Relaxed structures: Mg2La2CuAgP4

In Mg2La2CuAgP4, every Mg atom was replaced by Ca, Zn or Cd. Each began in the structure of Mg2La2CuAgP4, and the atoms and the lattice relaxed within its symmetry.

Mg2La2CuAgP4 (Cm), relaxed in r2SCAN:
{"group": "Cm", "cell": {"a": 15.732, "b": 4.207, "c": 7.29, "beta": 117.6}, "sites": [["Ag", "2a", 0.3265, 0, 0.9923], ["Cu", "2a", 0.3324, 0.5, 0.4974], ["La", "2a", 0.0024, 0.5, 0.5022], ["La", "2a", 0.4982, 0.5, 0.9981], ["Mg", "2a", 0.2007, 0, 0.5318], ["Mg", "2a", 0.2011, 0.5, 0.0374], ["P", "2a", 0.1337, 0, 0.8022], ["P", "2a", 0.1382, 0.5, 0.3044], ["P", "2a", 0.3809, 0, 0.702], ["P", "2a", 0.3835, 0.5, 0.2298]]}

Mg2La2CuAgP4 (Cm), relaxed in r2SCAN+rVV10:
{"group": "Cm", "cell": {"a": 15.675, "b": 4.193, "c": 7.266, "beta": 117.61}, "sites": [["Ag", "2a", 0.1734, 0.5, 0.0076], ["Cu", "2a", 0.1682, 0, 0.5031], ["La", "2a", 0.0018, 0, 0.0018], ["La", "2a", 0.4975, 0, 0.4978], ["Mg", "2a", 0.2989, 0, 0.9629], ["Mg", "2a", 0.2993, 0.5, 0.4679], ["P", "2a", 0.1165, 0, 0.7701], ["P", "2a", 0.119, 0.5, 0.2979], ["P", "2a", 0.3615, 0, 0.6954], ["P", "2a", 0.3663, 0.5, 0.1979]]}

Mg2La2CuAgP4 (Cm), relaxed in HSE12:
{"group": "Cm", "cell": {"a": 15.692, "b": 4.217, "c": 7.303, "beta": 117.74}, "sites": [["Ag", "2a", 0.1738, 0.5, 0.0076], ["Cu", "2a", 0.168, 0, 0.5026], ["La", "2a", 0.0015, 0, 0.0014], ["La", "2a", 0.498, 0, 0.4981], ["Mg", "2a", 0.2991, 0, 0.9628], ["Mg", "2a", 0.2992, 0.5, 0.4685], ["P", "2a", 0.1152, 0, 0.7713], ["P", "2a", 0.1175, 0.5, 0.2942], ["P", "2a", 0.363, 0, 0.6968], ["P", "2a", 0.3671, 0.5, 0.199]]}

Ca2La2CuAgP4 (Cm), relaxed in PBEsol:
{"group": "Cm", "cell": {"a": 16.903, "b": 4.219, "c": 7.32, "beta": 115.49}, "sites": [["Ag", "2a", 0.1515, 0.5, 0.3168], ["Ca", "2a", 0.2984, 0, 0.6387], ["Ca", "2a", 0.3, 0.5, 0.129], ["Cu", "2a", 0.1349, 0, 0.8001], ["La", "2a", 0.0009, 0.5, 0.5006], ["La", "2a", 0.0063, 0, 0.0066], ["P", "2a", 0.1141, 0, 0.4601], ["P", "2a", 0.1168, 0.5, 0.9369], ["P", "2a", 0.3863, 0.5, 0.5551], ["P", "2a", 0.3931, 0, 0.0585]]}

Ca2La2CuAgP4 (Cm), relaxed in r2SCAN+rVV10:
{"group": "Cm", "cell": {"a": 17.048, "b": 4.255, "c": 7.389, "beta": 115.51}, "sites": [["Ag", "2a", 0.1526, 0.5, 0.3175], ["Ca", "2a", 0.2983, 0, 0.6388], ["Ca", "2a", 0.3, 0.5, 0.1289], ["Cu", "2a", 0.1357, 0, 0.8008], ["La", "2a", 0.0003, 0.5, 0.5], ["La", "2a", 0.006, 0, 0.0064], ["P", "2a", 0.1147, 0, 0.4618], ["P", "2a", 0.1175, 0.5, 0.9367], ["P", "2a", 0.3851, 0.5, 0.554], ["P", "2a", 0.3922, 0, 0.0574]]}

Ca2La2CuAgP4 (Cm), relaxed in HSE12:
{"group": "Cm", "cell": {"a": 17.081, "b": 4.287, "c": 7.435, "beta": 115.69}, "sites": [["Ag", "2a", 0.1512, 0.5, 0.3167], ["Ca", "2a", 0.2995, 0, 0.6387], ["Ca", "2a", 0.3006, 0.5, 0.1296], ["Cu", "2a", 0.1353, 0, 0.8009], ["La", "2a", 0.0011, 0.5, 0.5008], ["La", "2a", 0.0052, 0, 0.0058], ["P", "2a", 0.1142, 0, 0.459], ["P", "2a", 0.1164, 0.5, 0.9381], ["P", "2a", 0.3865, 0.5, 0.5548], ["P", "2a", 0.3924, 0, 0.0579]]}

Zn2La2CuAgP4 (Cm), relaxed in PBEsol:
{"group": "Cm", "cell": {"a": 15.178, "b": 4.079, "c": 7.071, "beta": 117.52}, "sites": [["Ag", "2a", 0.1726, 0.5, 0.3352], ["Cu", "2a", 0.1697, 0, 0.8351], ["La", "2a", 0.4945, 0, 0.4937], ["La", "2a", 0.498, 0.5, 0.9983], ["P", "2a", 0.1208, 0, 0.4664], ["P", "2a", 0.1231, 0.5, 0.9421], ["P", "2a", 0.355, 0, 0.0224], ["P", "2a", 0.3629, 0.5, 0.5329], ["Zn", "2a", 0.3028, 0, 0.6398], ["Zn", "2a", 0.3029, 0.5, 0.1364]]}

Zn2La2CuAgP4 (Cm), relaxed in r2SCAN+rVV10:
{"group": "Cm", "cell": {"a": 15.333, "b": 4.108, "c": 7.126, "beta": 117.44}, "sites": [["Ag", "2a", 0.1731, 0.5, 0.3352], ["Cu", "2a", 0.1705, 0, 0.8354], ["La", "2a", 0.4947, 0, 0.4942], ["La", "2a", 0.4986, 0.5, 0.9988], ["P", "2a", 0.1211, 0, 0.4671], ["P", "2a", 0.1236, 0.5, 0.9422], ["P", "2a", 0.3552, 0, 0.0226], ["P", "2a", 0.3626, 0.5, 0.5332], ["Zn", "2a", 0.3014, 0, 0.6394], ["Zn", "2a", 0.3016, 0.5, 0.1342]]}

Zn2La2CuAgP4 (Cm), relaxed in HSE12:
{"group": "Cm", "cell": {"a": 15.406, "b": 4.146, "c": 7.187, "beta": 117.75}, "sites": [["Ag", "2a", 0.1735, 0.5, 0.3382], ["Cu", "2a", 0.1697, 0, 0.8358], ["La", "2a", 0.4956, 0, 0.4952], ["La", "2a", 0.499, 0.5, 0.9991], ["P", "2a", 0.1192, 0, 0.4639], ["P", "2a", 0.1216, 0.5, 0.9436], ["P", "2a", 0.3577, 0, 0.024], ["P", "2a", 0.3641, 0.5, 0.5332], ["Zn", "2a", 0.3008, 0.5, 0.1311], ["Zn", "2a", 0.3012, 0, 0.6383]]}

Cd2La2CuAgP4 (Cm), relaxed in PBEsol:
{"group": "Cm", "cell": {"a": 15.643, "b": 4.18, "c": 7.253, "beta": 117.46}, "sites": [["Ag", "2a", 0.1713, 0.5, 0.3367], ["Cd", "2a", 0.3024, 0, 0.6425], ["Cd", "2a", 0.3034, 0.5, 0.1332], ["Cu", "2a", 0.1505, 0, 0.8151], ["La", "2a", 0.001, 0, 0.0021], ["La", "2a", 0.4949, 0, 0.4937], ["P", "2a", 0.1157, 0, 0.4613], ["P", "2a", 0.1194, 0.5, 0.9387], ["P", "2a", 0.3708, 0.5, 0.5398], ["P", "2a", 0.373, 0, 0.0394]]}

Cd2La2CuAgP4 (Cm), relaxed in r2SCAN+rVV10:
{"group": "Cm", "cell": {"a": 15.847, "b": 4.21, "c": 7.309, "beta": 117.3}, "sites": [["Ag", "2a", 0.1723, 0.5, 0.3374], ["Cd", "2a", 0.3013, 0, 0.6421], ["Cd", "2a", 0.3026, 0.5, 0.1317], ["Cu", "2a", 0.1495, 0, 0.8139], ["La", "2a", 0.0016, 0, 0.003], ["La", "2a", 0.4949, 0, 0.4936], ["P", "2a", 0.1159, 0, 0.4624], ["P", "2a", 0.12, 0.5, 0.9385], ["P", "2a", 0.3707, 0.5, 0.5401], ["P", "2a", 0.3735, 0, 0.0397]]}

Cd2La2CuAgP4 (Cm), relaxed in HSE12:
{"group": "Cm", "cell": {"a": 15.878, "b": 4.24, "c": 7.352, "beta": 117.48}, "sites": [["Ag", "2a", 0.172, 0.5, 0.3379], ["Cd", "2a", 0.3017, 0, 0.6419], ["Cd", "2a", 0.3022, 0.5, 0.1303], ["Cu", "2a", 0.1503, 0, 0.8152], ["La", "2a", 0.0013, 0, 0.0029], ["La", "2a", 0.4958, 0, 0.4945], ["P", "2a", 0.115, 0, 0.4594], ["P", "2a", 0.1184, 0.5, 0.9398], ["P", "2a", 0.3716, 0.5, 0.5402], ["P", "2a", 0.3742, 0, 0.0403]]}

Cd2La2CuAgP4 (Cm), held on the lattice of Mg2La2CuAgP4, relaxed in r2SCAN:
{"group": "Cm", "cell": {"a": 15.732, "b": 4.207, "c": 7.29, "beta": 117.6}, "sites": [["Ag", "2a", 0.1721, 0.5, 0.0062], ["Cd", "2a", 0.3017, 0, 0.9625], ["Cd", "2a", 0.3028, 0.5, 0.4742], ["Cu", "2a", 0.1516, 0, 0.4863], ["La", "2a", 0.0013, 0, 0.0001], ["La", "2a", 0.4949, 0, 0.4961], ["P", "2a", 0.1156, 0, 0.7684], ["P", "2a", 0.1193, 0.5, 0.2999], ["P", "2a", 0.3708, 0.5, 0.202], ["P", "2a", 0.3724, 0, 0.7067]]}

Cd2La2CuAgP4 (Cm), held on the lattice of Mg2La2CuAgP4, relaxed in PBEsol:
{"group": "Cm", "cell": {"a": 15.518, "b": 4.167, "c": 7.218, "beta": 117.72}, "sites": [["Ag", "2a", 0.329, 0, 0.9949], ["Cd", "2a", 0.1966, 0, 0.5262], ["Cd", "2a", 0.1973, 0.5, 0.0353], ["Cu", "2a", 0.346, 0.5, 0.5117], ["La", "2a", 0.0051, 0.5, 0.504], ["La", "2a", 0.4995, 0.5, 0.0005], ["P", "2a", 0.1287, 0.5, 0.2947], ["P", "2a", 0.1291, 0, 0.7975], ["P", "2a", 0.3814, 0, 0.7018], ["P", "2a", 0.3847, 0.5, 0.2311]]}

Cd2La2CuAgP4 (Cm), held on the lattice of Mg2La2CuAgP4, relaxed in r2SCAN+rVV10:
{"group": "Cm", "cell": {"a": 15.675, "b": 4.193, "c": 7.266, "beta": 117.61}, "sites": [["Ag", "2a", 0.1721, 0.5, 0.0064], ["Cd", "2a", 0.3016, 0, 0.963], ["Cd", "2a", 0.3027, 0.5, 0.4735], ["Cu", "2a", 0.1535, 0, 0.488], ["La", "2a", 0.0011, 0, 0], ["La", "2a", 0.4949, 0, 0.496], ["P", "2a", 0.1154, 0, 0.7683], ["P", "2a", 0.1191, 0.5, 0.2995], ["P", "2a", 0.3707, 0.5, 0.2019], ["P", "2a", 0.3715, 0, 0.7058]]}

Cd2La2CuAgP4 (Cm), held on the lattice of Mg2La2CuAgP4, relaxed in HSE12:
{"group": "Cm", "cell": {"a": 15.692, "b": 4.217, "c": 7.303, "beta": 117.73}, "sites": [["Ag", "2a", 0.1719, 0.5, 0.3381], ["Cd", "2a", 0.3019, 0, 0.6405], ["Cd", "2a", 0.3022, 0.5, 0.1307], ["Cu", "2a", 0.1544, 0, 0.82], ["La", "2a", 0.0007, 0, 0.002], ["La", "2a", 0.4957, 0, 0.4946], ["P", "2a", 0.1144, 0, 0.4592], ["P", "2a", 0.1175, 0.5, 0.9395], ["P", "2a", 0.3714, 0.5, 0.5396], ["P", "2a", 0.3723, 0, 0.0382]]}
